Relaxed crystal structures

Sc3FeC4 (Immm), relaxed in PBE:
{"group": "Immm", "cell": {"a": 3.397, "b": 4.345, "c": 12.084}, "sites": [["Sc", "2a", 0, 0, 0], ["Sc", "4j", 0.5, 0, 0.3115], ["Fe", "2c", 0.5, 0.5, 0], ["C", "8l", 0, 0.3339, 0.3762]]}

Sc3OsC4 (Immm), relaxed in PBE:
{"group": "Immm", "cell": {"a": 3.354, "b": 4.477, "c": 12.38}, "sites": [["Sc", "2a", 0, 0, 0], ["Sc", "4j", 0.5, 0, 0.309], ["Os", "2c", 0.5, 0.5, 0], ["C", "8l", 0, 0.3386, 0.3723]]}

Sc3ReC4 (Immm), relaxed in PBE:
{"group": "Immm", "cell": {"a": 3.342, "b": 4.492, "c": 12.467}, "sites": [["Sc", "2a", 0, 0, 0], ["Sc", "4j", 0.5, 0, 0.3079], ["Re", "2c", 0.5, 0.5, 0], ["C", "8l", 0, 0.3386, 0.3727]]}

Sc3CoC4 (Immm), relaxed in PBE:
{"group": "Immm", "cell": {"a": 3.436, "b": 4.33, "c": 11.962}, "sites": [["Sc", "2a", 0, 0, 0], ["Sc", "4j", 0.5, 0, 0.3119], ["Co", "2c", 0.5, 0.5, 0], ["C", "8l", 0, 0.3325, 0.3768]]}

Sc2TiMnC4 (Immm), relaxed in PBE:
{"group": "Immm", "cell": {"a": 3.27, "b": 4.396, "c": 11.936}, "sites": [["Ti", "2a", 0, 0, 0], ["Sc", "4j", 0.5, 0, 0.3119], ["Mn", "2c", 0.5, 0.5, 0], ["C", "8l", 0, 0.3341, 0.3792]]}

Sc2TiCrC4 (Immm), relaxed in PBE:
{"group": "Immm", "cell": {"a": 3.249, "b": 4.424, "c": 12.06}, "sites": [["Ti", "2a", 0, 0, 0], ["Sc", "4j", 0.5, 0, 0.3106], ["Cr", "2c", 0.5, 0.5, 0], ["C", "8l", 0, 0.3352, 0.3787]]}

Sc2TaReC4 (Immm), relaxed in PBE:
{"group": "Immm", "cell": {"a": 3.222, "b": 4.621, "c": 12.272}, "sites": [["Ta", "2a", 0, 0, 0], ["Sc", "4j", 0.5, 0, 0.3109], ["Re", "2c", 0.5, 0.5, 0], ["C", "8l", 0, 0.3402, 0.3733]]}

Ta3ReB4 (Immm), relaxed in PBE:
{"group": "Immm", "cell": {"a": 3.205, "b": 4.831, "c": 12.201}, "sites": [["Ta", "2a", 0, 0, 0], ["Ta", "4j", 0.5, 0, 0.3083], ["Re", "2c", 0.5, 0.5, 0], ["B", "8l", 0, 0.3241, 0.3698]]}

Ta3CoB4 (Immm), relaxed in PBE:
{"group": "Immm", "cell": {"a": 3.343, "b": 4.631, "c": 11.591}, "sites": [["Ta", "2a", 0, 0, 0], ["Ta", "4j", 0.5, 0, 0.3115], ["Co", "2c", 0.5, 0.5, 0], ["B", "8l", 0, 0.3123, 0.3756]]}

ScW2CoB4 (Immm), relaxed in PBE:
{"group": "Immm", "cell": {"a": 3.304, "b": 4.542, "c": 11.648}, "sites": [["Sc", "2a", 0, 0, 0], ["W", "4j", 0.5, 0, 0.3039], ["Co", "2c", 0.5, 0.5, 0], ["B", "8l", 0, 0.3038, 0.3704]]}

Hf2WCoB4 (Immm), relaxed in PBE:
{"group": "Immm", "cell": {"a": 3.345, "b": 4.727, "c": 11.923}, "sites": [["W", "2a", 0, 0, 0], ["Hf", "4j", 0.5, 0, 0.316], ["Co", "2c", 0.5, 0.5, 0], ["B", "8l", 0, 0.3215, 0.3817]]}

V3CoB4 (Immm), relaxed in PBE:
{"group": "Immm", "cell": {"a": 3.081, "b": 4.48, "c": 11.073}, "sites": [["V", "2a", 0, 0, 0], ["V", "4j", 0.5, 0, 0.3091], ["Co", "2c", 0.5, 0.5, 0], ["B", "8l", 0, 0.3115, 0.3723]]}

Nb3CoB4 (Immm), relaxed in PBE:
{"group": "Immm", "cell": {"a": 3.357, "b": 4.645, "c": 11.592}, "sites": [["Nb", "2a", 0, 0, 0], ["Nb", "4j", 0.5, 0, 0.3108], ["Co", "2c", 0.5, 0.5, 0], ["B", "8l", 0, 0.3115, 0.3762]]}

Ta3RuB4 (Immm), relaxed in PBE:
{"group": "Immm", "cell": {"a": 3.248, "b": 4.786, "c": 12.041}, "sites": [["Ta", "2a", 0, 0, 0], ["Ta", "4j", 0.5, 0, 0.3095], ["Ru", "2c", 0.5, 0.5, 0], ["B", "8l", 0, 0.3219, 0.3707]]}

Sc3IrC4 (Immm), relaxed in PBE:
{"group": "Immm", "cell": {"a": 3.45, "b": 4.447, "c": 12.228}, "sites": [["Sc", "2a", 0, 0, 0], ["Sc", "4j", 0.5, 0, 0.3094], ["Ir", "2c", 0.5, 0.5, 0], ["C", "8l", 0, 0.3368, 0.3725]]}
